Relaxed surfaces of BiPSn4Te4 (Cm)

Miller indices refer to the conventional cell with roughly a = 14.8 Å, b = 4.3 Å, c = 10.9 Å, beta = 119.4°. A slab's termination, or an adsorbate's site, needn't be the most stable one. Unless it was free, the lattice is the bulk crystal's, which may come from another functional.

A (101) slab (4 Bi, 4 P, 16 Sn and 16 Te atoms), relaxed in r2SCAN with the first 20 atoms held:
40
Lattice="4.3611 0 0 0 22.7739 0 0 0 24.3784" pbc="T T F"
Sn 2.181 6.634 10.363
Te 0 4.549 10.545
Te 0 13.753 10.536
P 0 0.005 10.584
Bi 2.181 1.763 10.629
Te 0 9.14 10.614
Sn 2.181 11.241 10.563
Te 0 18.368 10.556
Sn 2.181 20.465 10.565
Sn 2.181 15.796 10.881
Sn 0 22.552 13.497
Te 2.181 2.284 13.747
Sn 0 4.386 13.696
Te 2.181 6.897 13.669
Te 2.181 11.512 13.689
Sn 0 13.609 13.698
P 2.181 15.924 13.718
Te 2.181 20.467 13.679
Bi 0 17.681 13.762
Sn 0 8.94 14.015
Te 2.181 2.405 7.524
Te 2.181 11.369 7.522
Sn 0 13.411 7.534
Te 2.181 20.619 7.532
Sn 0 4.442 7.582
Te 2.181 15.985 7.602
Sn 0 17.95 7.571
P 2.181 6.806 7.706
Bi 0 8.473 7.662
Sn 0 22.608 7.863
Sn 2.181 15.635 16.454
P 0 9.119 16.64
Te 0 0.029 16.745
Sn 2.181 2.004 16.75
Sn 2.181 6.72 16.661
Bi 2.181 10.784 16.675
Te 0 13.632 16.741
Sn 2.181 20.273 16.657
Te 0 4.699 16.758
Te 0 18.219 16.798

A (010) slab (5 Bi, 5 P, 20 Sn and 20 Te atoms), relaxed in r2SCAN:
50
Lattice="11.018 0 0 3.3048 12.9534 0 0 0 23.1823" pbc="T T F"
Te 5.556 0.066 7.27
Sn 7.164 2.469 7.295
Sn 3.357 5.033 7.295
Sn 10.512 7.327 7.344
Te 5.381 7.897 7.263
Te 12.693 10.481 7.261
Te 1.581 2.737 7.379
Bi 3.828 12.417 7.356
Sn 6.529 10.487 7.456
P 9.122 5.221 7.61
Sn 10.742 11.692 9.229
Te 5.342 3.896 9.252
Te 1.723 6.516 9.339
Sn 3.519 9.04 9.299
Te 8.944 9.143 9.321
Sn 3.474 1.079 9.353
Te 9.075 1.427 9.362
Sn 10.69 4.013 9.362
Bi 7.442 6.246 9.397
P 5.198 11.669 9.547
Te 5.56 0.098 11.591
Sn 7.319 2.453 11.591
Te 1.778 2.677 11.591
Sn 3.412 5.029 11.591
P 9.061 5.365 11.591
Sn 10.443 7.596 11.591
Te 5.341 7.851 11.591
Sn 6.921 10.242 11.591
Te 12.597 10.415 11.591
Bi 3.51 12.569 11.591
P 5.198 11.669 13.635
Sn 3.474 1.079 13.83
Te 9.075 1.427 13.82
Sn 10.69 4.013 13.82
Bi 7.442 6.246 13.785
Te 1.723 6.516 13.844
Te 5.342 3.896 13.931
Sn 3.519 9.04 13.884
Te 8.944 9.143 13.862
Sn 10.742 11.692 13.954
P 9.122 5.221 15.572
Sn 6.529 10.487 15.726
Te 1.581 2.737 15.803
Sn 10.512 7.327 15.839
Bi 3.828 12.417 15.827
Te 5.556 0.066 15.912
Sn 7.164 2.469 15.887
Sn 3.357 5.033 15.887
Te 5.381 7.897 15.919
Te 12.693 10.481 15.921

A (010) slab (5 Bi, 5 P, 20 Sn and 20 Te atoms), relaxed in r2SCAN:
50
Lattice="11.018 0 0 3.3048 12.9534 0 0 0 23.1823" pbc="T T F"
Te 5.573 0.113 7.216
Te 12.629 10.456 7.205
Sn 7.219 2.455 7.275
Te 1.695 2.747 7.302
Sn 3.415 5.022 7.342
Sn 10.439 7.33 7.333
Te 5.419 7.848 7.279
Sn 6.748 10.321 7.522
P 9.094 5.217 7.583
Bi 3.389 12.651 7.553
Sn 10.677 11.72 9.223
Sn 3.437 1.099 9.293
Te 9.17 1.36 9.344
Te 5.428 3.849 9.314
Sn 10.749 4.043 9.327
Te 1.711 6.549 9.328
Sn 3.523 9.097 9.267
Te 8.896 9.177 9.342
Bi 7.445 6.241 9.405
P 5.166 11.668 9.398
Te 5.616 0.094 11.591
Sn 7.2 2.443 11.591
Te 1.824 2.65 11.591
Sn 3.39 5.02 11.591
P 9.098 5.375 11.591
Sn 10.543 7.484 11.591
Te 5.297 7.893 11.591
Sn 6.852 10.243 11.591
Te 12.623 10.405 11.591
Bi 3.599 12.476 11.591
Te 9.17 1.36 13.838
Bi 7.445 6.241 13.777
Te 8.896 9.177 13.841
P 5.166 11.668 13.784
Sn 3.437 1.099 13.889
Te 5.428 3.849 13.868
Sn 10.749 4.043 13.855
Te 1.711 6.549 13.854
Sn 3.523 9.097 13.915
Sn 10.677 11.72 13.959
P 9.094 5.217 15.599
Bi 3.389 12.651 15.63
Sn 6.748 10.321 15.66
Sn 3.415 5.022 15.84
Sn 10.439 7.33 15.85
Sn 7.219 2.455 15.908
Te 1.695 2.747 15.88
Te 5.419 7.848 15.904
Te 5.573 0.113 15.967
Te 12.629 10.456 15.977

A (101) slab (4 Bi, 4 P, 16 Sn and 16 Te atoms), relaxed in r2SCAN with the first 10 atoms held:
40
Lattice="4.3611 0 0 0 22.7739 0 0 0 27.0721" pbc="T T F"
Sn 2.181 6.634 13.325
P 0 0.005 13.546
Te 0 4.549 13.507
Sn 2.181 11.241 13.524
Te 0 13.753 13.497
Te 0 18.368 13.517
Sn 2.181 20.465 13.526
Bi 2.181 1.763 13.59
Te 0 9.14 13.575
Sn 2.181 15.796 13.843
Te 0 9.159 7.153
Te 0 4.359 7.296
Sn 2.181 11.22 7.261
Sn 2.181 6.348 7.509
P 0 13.74 7.517
Bi 2.181 15.35 7.537
Bi 0 8.447 10.098
Sn 0 4.365 10.205
P 2.181 6.729 10.211
Te 2.181 11.339 10.186
Sn 0 13.415 10.182
Te 2.181 2.306 10.429
Sn 0 18.062 10.535
Te 2.181 20.593 10.478
Te 2.181 15.957 10.591
Sn 0 22.632 10.802
Sn 0 22.622 16.326
Sn 0 4.381 16.464
Te 2.181 6.848 16.5
Sn 0 8.877 16.527
Te 2.181 11.501 16.566
Te 2.181 2.269 16.697
Sn 0 13.534 16.7
Te 2.181 20.473 16.674
P 2.181 15.916 16.784
Bi 0 17.64 16.838
Sn 2.181 15.496 19.508
Sn 2.181 20.383 19.626
Te 0 13.56 19.698
Te 0 18.398 19.812

A (31-2) slab (4 Bi, 4 P, 16 Sn and 16 Te atoms), relaxed in r2SCAN with the first 20 atoms held:
40
Lattice="9.8989 0 0 0.0065 9.9807 0 0 0 24.3678" pbc="T T F"
Te 2.997 0.84 10.422
Te 0.989 6.863 10.38
P 8.91 2.764 10.479
Te 4.918 4.768 10.461
Te 6.973 8.757 10.487
Sn 0.032 9.731 10.504
Sn 6.195 1.695 10.621
Sn 1.733 3.565 10.582
Sn 4.017 7.657 10.583
Bi 7.996 5.387 10.838
Te 0.028 9.722 13.53
Te 6.006 1.635 13.637
Te 2.036 3.699 13.572
P 7.949 5.623 13.629
Te 3.957 7.627 13.611
Sn 3.05 0.535 13.733
Sn 8.964 2.609 13.654
Sn 0.772 6.424 13.732
Sn 5.234 4.554 13.771
Bi 7.035 8.246 13.988
Sn 1.101 6.616 7.419
Sn 2.602 0.464 7.483
Te 1.996 3.83 7.467
Sn 5.081 4.622 7.499
Te 3.972 7.826 7.515
Sn 7.305 8.661 7.538
Te 5.951 1.783 7.575
Te 7.95 5.77 7.643
Bi 8.998 2.4 7.78
P 9.855 9.85 7.805
Sn 7.971 5.46 16.391
Bi 6.052 1.106 16.629
Sn 2.067 3.482 16.579
Sn 4.094 7.468 16.621
P 6.976 8.573 16.646
Sn 9.659 9.373 16.552
Te 8.934 2.709 16.715
Te 1.035 6.694 16.738
Te 2.985 0.658 16.792
Te 5.015 4.644 16.787

A (201) slab (3 Bi, 3 P, 12 Sn and 12 Te atoms), relaxed in r2SCAN with the first 10 atoms held:
30
Lattice="4.3611 0 0 2.1806 16.2235 0 0 0 26.8393" pbc="T T F"
Sn 4.361 11.258 11.629
Te 2.181 9.186 11.684
Sn 4.361 6.728 12.196
Te 2.181 4.676 12.652
Sn 4.361 2.168 12.89
Te 2.181 0.158 13.471
Bi 2.181 13.664 14.091
P 4.361 11.931 14.387
Sn 2.181 9.657 14.815
Te 4.361 7.596 15.211
Te 4.358 15.829 7.258
Sn 4.358 1.56 7.384
Sn 2.177 12.837 7.906
Te 4.356 10.905 8.253
Sn 2.177 8.377 8.799
Te 4.356 6.342 9.134
Bi 2.182 3.639 9.822
P 4.356 1.924 10.13
Sn 4.363 15.868 10.394
Te 2.178 13.782 10.724
Sn 2.184 5.022 16.005
Te 4.363 3.002 16.194
Sn 2.184 0.522 16.738
Te 2.181 14.696 16.993
Sn 4.364 12.138 17.136
Te 2.181 10.229 17.777
Bi 4.369 7.388 18.253
P 2.185 5.754 18.507
Sn 4.368 3.258 19.197
Te 2.186 1.316 19.611
